Relaxed surfaces of CuAg15Ga8B8O32 (I-4)

Miller indices refer to the conventional cell with roughly a = 9.8 Å, c = 14.9 Å. A slab's termination, or an adsorbate's site, needn't be the most stable one. Unless it was free, the lattice is the bulk crystal's, which may come from another functional.

A (101) slab (30 Ag, 16 B, 2 Cu, 16 Ga and 64 O atoms), relaxed in r2SCAN with the first 52 atoms held:
128
Lattice="9.7564 0 0 -4.8782 8.9363 0 0 0 29.8334" pbc="T T F"
O 0.65 3.032 11.638
O 5.524 3.013 11.627
O 3.136 7.639 11.571
O -1.819 7.437 11.655
Ag 2.422 1.555 12.336
Ag 7.334 1.572 12.31
Ag -0.006 6.046 12.337
Ag 4.862 6.05 12.315
Ga 4.878 3.137 13.348
Ga 2.438 7.626 13.295
O -3.947 8.774 13.278
Ga 0 3.152 13.358
O -1.397 4.352 13.412
O 3.504 4.364 13.376
Ga -2.495 7.614 13.356
O 1.016 8.8 13.367
O -0.65 1.53 13.943
O 4.232 1.513 13.929
O 1.818 5.996 13.901
O -3.076 5.981 13.988
B -0.052 0.239 14.34
B 4.852 0.233 14.356
O 1.397 3.687 14.434
B -2.449 4.7 14.398
B 2.449 4.728 14.354
O -1.097 8.142 14.439
O 3.765 8.159 14.449
O 6.252 3.658 14.459
Ag 2.413 1.803 15.374
Ag 7.304 1.801 15.42
Ag 0 6.273 15.392
Ag 4.878 6.294 15.405
O 0.61 0.348 15.676
O 5.488 0.354 15.69
O -1.818 4.798 15.74
O 3.076 4.871 15.691
Ag 0.006 3.387 16.418
Ag 4.894 3.369 16.43
Ag -2.435 7.827 16.411
Ag 2.435 7.834 16.401
Ga 0 0.474 17.435
Ga 4.878 0.459 17.425
O 3.503 1.684 17.448
Ga 2.495 4.952 17.44
O 8.351 1.699 17.505
Ga -2.438 4.902 17.476
O 1.097 6.157 17.486
O 5.991 6.172 17.497
O 1.819 3.326 17.965
O -0.609 7.765 18.031
O 4.268 7.75 18.031
O 6.62 3.33 18.184
Ag -0.366 3.342 7.338
Ag 4.497 2.298 7.424
Ag 2.197 6.867 7.377
Ag -2.958 7.644 7.396
O 7.948 1.707 7.51
Ag 6.741 3.973 7.457
O 5.625 5.84 7.494
O 0.607 5.329 7.625
O 2.973 0.647 7.65
Ag 4.328 8.798 7.668
Ag 2.45 4.177 8.401
Ag 0.036 8.6 8.385
Ga 4.972 5.801 9.201
Ga 2.364 1.176 9.323
Ga 7.424 1.452 9.26
O 1.05 2.449 9.303
O 5.903 2.505 9.301
Ga -0.076 5.716 9.314
O -1.476 6.941 9.331
O 3.544 7.019 9.254
O 1.871 8.677 9.691
O 4.258 4.165 9.797
O -0.654 4.044 9.883
O -3.215 8.572 10.076
B 2.471 7.414 10.218
B 0.038 2.81 10.319
B 4.872 2.873 10.287
O 1.395 6.401 10.34
O 3.792 1.85 10.361
B -2.489 7.287 10.369
O 8.814 1.673 10.461
O 6.235 6.237 10.464
Cu 4.853 8.698 11.125
Ag 4.883 -0.001 11.291
Ag -2.386 4.394 11.293
Ag 2.434 4.519 11.312
B 2.47 2.082 18.428
O 1.42 1.029 18.539
O 6.277 0.956 18.534
B 7.323 2.006 18.536
O -1.001 5.421 18.525
O 3.937 5.366 18.528
B 0.044 6.489 18.482
B 4.938 6.477 18.492
Cu 4.858 3.237 19.109
Ag 0.033 3.493 19.435
Ag -2.409 7.978 19.392
Ag 2.491 7.96 19.437
O 3.187 2.351 19.702
O 7.957 2.11 19.837
O 0.65 6.631 19.802
O 5.534 6.656 19.81
Ag 2.717 5.275 20.531
Ag 0.187 0.765 20.559
Ag 5.152 0.791 20.591
Ag -2.196 5.259 20.573
Ga 2.751 2.278 21.549
Ga 0.277 6.692 21.644
Ga 5.159 6.705 21.65
Ga 7.585 2.229 21.686
O 1.592 3.672 21.803
O 6.507 3.688 21.909
O -0.812 8.15 21.882
O 4.05 8.137 21.938
O 2.138 0.606 21.964
B 0.24 3.789 22.097
B 5.144 3.8 22.082
O -0.328 5.044 22.145
O 4.557 5.044 22.107
B -2.178 8.281 22.051
B 2.687 8.255 22.145
O 6.993 0.572 22.185
O 4.407 2.652 22.193
O 1.946 7.109 22.244
O -2.928 7.156 22.236
O -0.492 2.648 22.262

A (101) slab (30 Ag, 16 B, 2 Cu, 16 Ga and 64 O atoms), relaxed in r2SCAN with the first 52 atoms held:
128
Lattice="9.7564 0 0 -4.8782 8.9363 0 0 0 29.8228" pbc="T T F"
O 0.61 0.348 11.587
O 5.488 0.354 11.601
O 3.076 4.871 11.602
O -1.818 4.798 11.652
Ag 0.006 3.387 12.329
Ag 4.894 3.369 12.342
Ag -2.435 7.827 12.322
Ag 2.435 7.834 12.312
Ga 0 0.474 13.347
Ga 4.878 0.459 13.337
O 3.503 1.684 13.359
O 8.351 1.699 13.417
Ga -2.438 4.902 13.387
Ga 2.495 4.952 13.352
O 1.097 6.157 13.397
O 5.991 6.172 13.409
O 1.819 3.326 13.876
O -0.609 7.765 13.942
O 4.268 7.75 13.943
O 6.62 3.33 14.096
B 2.465 2.083 14.333
O 1.406 1.033 14.439
O 6.254 0.975 14.448
B 7.291 2.026 14.42
O -1.016 5.442 14.432
O 3.947 5.35 14.445
B 0.026 6.496 14.37
B 4.93 6.484 14.382
Ag 0 3.59 15.377
Cu 4.878 3.61 15.39
Ag -2.426 8.102 15.374
Ag 2.465 8.062 15.395
O 7.937 2.111 15.741
O 3.136 2.313 15.657
O 0.646 6.623 15.713
O 5.528 6.643 15.724
Ag -0.006 0.72 16.422
Ag 4.862 0.724 16.401
Ag -2.456 5.166 16.422
Ag 2.456 5.183 16.396
Ga 2.438 2.3 17.381
Ga 7.261 2.288 17.441
O 5.81 3.448 17.364
Ga 0 6.747 17.434
Ga 4.878 6.762 17.444
O 1.016 3.474 17.453
O -1.374 7.974 17.462
O 3.481 7.963 17.498
O 1.818 0.67 17.987
O -0.646 5.123 18.015
O 4.228 5.141 18.029
O 6.681 0.655 18.074
Ag 2.255 4.447 7.313
Ag 6.98 4.913 7.325
Ag -0.33 8.694 7.297
Ag 6.895 1.282 7.375
O 2.867 8.18 7.426
O 0.773 2.871 7.548
O 5.756 3.076 7.52
O -1.809 7.012 7.557
Cu 4.605 8.476 7.871
Ag 2.461 1.626 8.291
Ag 0.046 5.946 8.315
Ag 4.593 5.963 8.255
Ga 5.033 3.045 9.198
Ga 0.007 3.068 9.193
Ga -2.433 7.454 9.235
Ga 2.423 7.704 9.195
O -3.863 8.683 9.214
O -1.416 4.24 9.326
O 3.566 4.246 9.298
O 0.891 8.677 9.294
O 1.906 5.962 9.673
O -0.618 1.442 9.8
O 4.213 1.465 9.773
O -3.107 5.87 9.89
B -0.044 0.22 10.295
B 4.809 0.178 10.284
B -2.441 4.608 10.321
B 2.477 4.674 10.255
O 1.381 3.704 10.351
O -1.172 8.125 10.424
O 3.773 8.118 10.402
O 6.256 3.577 10.467
Ag 7.385 1.717 11.258
Ag 2.426 1.835 11.286
Ag 0.049 6.226 11.268
Ag 4.911 6.254 11.309
B 4.841 3.841 18.434
O -1.094 2.808 18.525
O 3.774 2.823 18.534
B -0.02 3.837 18.461
O -3.475 7.283 18.523
B -2.425 8.332 18.457
B 2.442 8.31 18.503
O 1.384 7.262 18.55
Ag 0.013 0.87 19.409
Ag 4.876 0.871 19.413
Ag -2.442 5.328 19.405
Ag 2.422 5.308 19.417
O 5.519 3.949 19.727
O 0.594 3.969 19.783
O 3.065 8.442 19.823
O -1.826 8.488 19.782
Ag 2.565 2.556 20.534
Ag 5.032 7.065 20.543
Ag 7.481 2.532 20.554
Ag 0.164 7.047 20.56
Ga 0.188 4.018 21.624
Ga 5.075 4.008 21.562
Ga -2.242 8.497 21.619
Ga 2.643 8.482 21.661
O 3.94 5.432 21.793
O 1.51 0.987 21.873
O 6.401 0.979 21.9
O -0.928 5.458 21.856
B 0.152 1.108 22.119
B 5.037 1.102 22.094
O -0.42 2.365 22.113
O 4.464 2.358 22.054
B -2.291 5.579 22.07
B 2.59 5.565 22.084
O -2.86 6.837 22.073
O 2.032 6.825 22.129
O 6.722 4.442 22.211
O 1.845 4.432 22.254
O -0.586 8.904 22.259
O 4.296 8.908 22.295
